Relaxed structures: P42/mnm RuO2(110) on Im-3m Mo(100)

1 cell of RuO2(110) on 2 of Mo(100), with [001] along [001]; the film is strained by +1.2% and −0.4% in the plane and −0.2% along its normal. The learned potential PET-MAD placed the film on the substrate, for up to three pairs of terminations. DFT then relaxed up to 6 Å on each side of the interface, with the rest of the substrate held and the rest of the film rigid, and the same atoms of each slab alone.

The interface (16 Mo, 16 O and 8 Ru atoms), relaxed in r2SCAN+rVV10:
40
Lattice="3.1488 0 0 0 6.2976 0 0 0 38.4" pbc="T T F"
Mo 1.584 1.579 7.449
Mo 1.584 4.728 7.449
Mo 0.003 0 8.801
Mo 0.003 3.149 8.801
Mo 1.577 1.576 10.461
Mo 1.577 4.724 10.461
Mo 0 0 11.994
Mo 0 3.149 11.994
Mo 1.575 1.576 13.587
Mo 1.574 4.718 13.581
Mo 0 0.028 15.118
Mo 0 3.122 15.175
Mo 1.574 1.578 16.732
Mo 1.574 4.754 16.666
Mo 0 6.051 18.279
Mo 3.148 3.421 18.417
O 1.575 1.947 18.818
Ru 1.574 4.766 20.287
O 3.148 5.962 20.293
Ru 3.148 1.604 20.38
O 3.148 3.563 20.426
O 1.574 1.53 21.549
O 1.574 4.77 22.268
O 3.148 0.376 23.492
Ru 1.574 1.595 23.492
O 3.148 2.821 23.47
Ru 3.148 4.75 23.475
O 1.574 4.748 24.692
O 1.574 1.598 25.405
Ru 3.148 1.599 26.614
O 0.001 3.538 26.623
Ru 1.575 4.749 26.639
O 0 5.957 26.627
O 1.574 1.597 27.819
O 1.571 4.749 28.576
Ru 1.572 1.601 29.688
O 3.145 0.411 29.83
O 3.146 2.791 29.829
Ru 3.142 4.748 29.86
O 1.566 4.752 30.937

The strained slab of P42/mnm RuO2(110) alone (16 O and 8 Ru atoms), relaxed in r2SCAN+rVV10:
24
Lattice="3.1488 0 0 0 6.2976 0 0 0 25.6" pbc="T T F"
O 1.574 1.638 6.925
Ru 0 1.637 7.985
O 3.148 3.591 8.054
O 3.148 5.98 8.053
Ru 1.574 4.786 8.188
O 1.574 1.638 9.292
O 1.574 4.785 10.044
O 0 0.422 11.22
Ru 1.575 1.637 11.208
O 0 2.851 11.219
Ru 3.148 4.785 11.243
O 1.574 4.786 12.444
O 1.574 1.636 13.157
Ru 3.148 1.637 14.366
O 0 3.576 14.375
Ru 1.574 4.787 14.391
O 3.148 5.996 14.379
O 1.573 1.635 15.571
O 1.571 4.787 16.328
Ru 1.571 1.639 17.44
O 3.144 0.449 17.582
O 3.146 2.829 17.581
Ru 3.142 4.787 17.612
O 1.566 4.79 18.689
